Relaxed structures: Ca2Ir5B4

One point defect at a time was put into Ca2Ir5B4: Ir vacancy (site 1 of 3); Ir vacancy (site 3 of 3). The perfect cell has 44 atoms. Its lattice was held, and the atoms relaxed.

Ca2Ir5B4 (Fmmm), relaxed in r2SCAN:
{"group": "Fmmm", "cell": {"a": 5.497, "b": 9.82, "c": 11.272}, "sites": [["B", "16m", 0, 0.1586, 0.1319], ["Ca", "8i", 0, 0, 0.3597], ["Ir", "4a", 0, 0, 0], ["Ir", "8e", 0.25, 0.25, 0], ["Ir", "8f", 0.25, 0.25, 0.25]]}

Ca2Ir5B4 (Fmmm), relaxed in PBEsol:
{"group": "Fmmm", "cell": {"a": 5.471, "b": 9.774, "c": 11.225}, "sites": [["B", "16m", 0, 0.1575, 0.1322], ["Ca", "8i", 0, 0, 0.3599], ["Ir", "4a", 0, 0, 0], ["Ir", "8e", 0.25, 0.25, 0], ["Ir", "8f", 0.25, 0.25, 0.25]]}

Ca2Ir5B4 (Fmmm), relaxed in r2SCAN+SOC:
{"group": "Fmmm", "cell": {"a": 5.49, "b": 9.822, "c": 11.267}, "sites": [["B", "16m", 0, 0.1582, 0.132], ["Ca", "8i", 0, 0, 0.3596], ["Ir", "4a", 0, 0, 0], ["Ir", "8e", 0.25, 0.25, 0], ["Ir", "8f", 0.25, 0.25, 0.25]]}

A neutral Ir vacancy (site 1 of 3) in Ca2Ir5B4 (Fmmm), 44-atom cell, relaxed in r2SCAN:
{"group": "Immm", "cell": {"a": 9.82, "b": 10.993, "c": 11.272}, "sites": [["B", "8m", 0.1584, 0.5, 0.1312], ["B", "8m", 0.1847, 0, 0.1262], ["B", "16o", 0.155, 0.2472, 0.3666], ["Ca", "4i", 0, 0, 0.3614], ["Ca", "4j", 0, 0.5, 0.3596], ["Ca", "8l", 0, 0.2561, 0.1404], ["Ir", "2d", 0, 0.5, 0], ["Ir", "4h", 0, 0.2457, 0.5], ["Ir", "8n", 0.2487, 0.3738, 0], ["Ir", "8n", 0.2489, 0.1251, 0], ["Ir", "16o", 0.2499, 0.3743, 0.2504]]}

A neutral Ir vacancy (site 1 of 3) in Ca2Ir5B4 (Fmmm), 44-atom cell, relaxed in PBEsol:
{"group": "Immm", "cell": {"a": 9.774, "b": 10.943, "c": 11.225}, "sites": [["B", "8m", 0.1577, 0.5, 0.1319], ["B", "8m", 0.1805, 0, 0.1257], ["B", "16o", 0.1541, 0.2474, 0.366], ["Ca", "4i", 0, 0, 0.3615], ["Ca", "4j", 0, 0.5, 0.3599], ["Ca", "8l", 0, 0.2564, 0.1404], ["Ir", "2d", 0, 0.5, 0], ["Ir", "4h", 0, 0.2458, 0.5], ["Ir", "8n", 0.2486, 0.3739, 0], ["Ir", "8n", 0.2494, 0.1255, 0], ["Ir", "16o", 0.2498, 0.1256, 0.2493]]}

A neutral Ir vacancy (site 1 of 3) in Ca2Ir5B4 (Fmmm), 44-atom cell, relaxed in r2SCAN+SOC:
{"group": "Immm", "cell": {"a": 9.822, "b": 10.979, "c": 11.267}, "sites": [["B", "8m", 0.1582, 0.5, 0.1313], ["B", "8m", 0.1841, 0, 0.1263], ["B", "16o", 0.1548, 0.2472, 0.3665], ["Ca", "4i", 0, 0, 0.3611], ["Ca", "4j", 0, 0.5, 0.3595], ["Ca", "8l", 0, 0.2559, 0.1405], ["Ir", "2d", 0, 0.5, 0], ["Ir", "4h", 0, 0.2456, 0.5], ["Ir", "8n", 0.2488, 0.3739, 0], ["Ir", "8n", 0.249, 0.1252, 0], ["Ir", "16o", 0.2498, 0.3743, 0.2504]]}

A neutral Ir vacancy (site 3 of 3) in Ca2Ir5B4 (Fmmm), 44-atom cell, relaxed in r2SCAN:
{"group": "I222", "cell": {"a": 9.82, "b": 10.993, "c": 11.272}, "sites": [["B", "8k", 0.0804, 0.1288, 0.6217], ["B", "8k", 0.0927, 0.3758, 0.3804], ["B", "8k", 0.0931, 0.3765, 0.1168], ["B", "8k", 0.0932, 0.1267, 0.8828], ["Ca", "8k", 0.2402, 0.123, 0.3951], ["Ca", "8k", 0.2492, 0.3757, 0.6122], ["Ir", "2a", 0, 0, 0], ["Ir", "2b", 0, 0.5, 0.5], ["Ir", "2d", 0, 0.5, 0], ["Ir", "4g", 0, 0.2502, 0], ["Ir", "4h", 0, 0.2471, 0.5], ["Ir", "4i", 0, 0, 0.2524], ["Ir", "4j", 0, 0.5, 0.2495], ["Ir", "8k", 0.0051, 0.2488, 0.2495], ["Ir", "8k", 0.2477, 0.122, 0.7476]]}

A neutral Ir vacancy (site 3 of 3) in Ca2Ir5B4 (Fmmm), 44-atom cell, relaxed in PBEsol:
{"group": "I222", "cell": {"a": 9.774, "b": 10.943, "c": 11.225}, "sites": [["B", "8k", 0.0795, 0.1272, 0.6209], ["B", "8k", 0.0941, 0.3757, 0.3807], ["B", "8k", 0.0941, 0.3763, 0.1164], ["B", "8k", 0.0946, 0.1267, 0.8833], ["Ca", "8k", 0.2404, 0.1233, 0.3948], ["Ca", "8k", 0.249, 0.3755, 0.6125], ["Ir", "2a", 0, 0, 0], ["Ir", "2b", 0, 0.5, 0.5], ["Ir", "2d", 0, 0.5, 0], ["Ir", "4g", 0, 0.2502, 0], ["Ir", "4h", 0, 0.2475, 0.5], ["Ir", "4i", 0, 0, 0.2513], ["Ir", "4j", 0, 0.5, 0.2495], ["Ir", "8k", 0.0048, 0.2489, 0.2495], ["Ir", "8k", 0.2476, 0.1218, 0.747]]}

A neutral Ir vacancy (site 3 of 3) in Ca2Ir5B4 (Fmmm), 44-atom cell, relaxed in r2SCAN+SOC:
{"group": "I222", "cell": {"a": 9.822, "b": 10.979, "c": 11.267}, "sites": [["B", "8k", 0.0795, 0.1284, 0.6215], ["B", "8k", 0.0933, 0.3759, 0.3805], ["B", "8k", 0.0933, 0.1267, 0.8829], ["B", "8k", 0.0936, 0.3766, 0.1166], ["Ca", "8k", 0.2402, 0.1233, 0.3952], ["Ca", "8k", 0.2493, 0.3755, 0.6121], ["Ir", "2a", 0, 0, 0], ["Ir", "2b", 0, 0.5, 0.5], ["Ir", "2d", 0, 0.5, 0], ["Ir", "4g", 0, 0.2502, 0], ["Ir", "4h", 0, 0.2475, 0.5], ["Ir", "4i", 0, 0, 0.2523], ["Ir", "4j", 0, 0.5, 0.2495], ["Ir", "8k", 0.0051, 0.249, 0.2495], ["Ir", "8k", 0.2476, 0.1218, 0.7473]]}
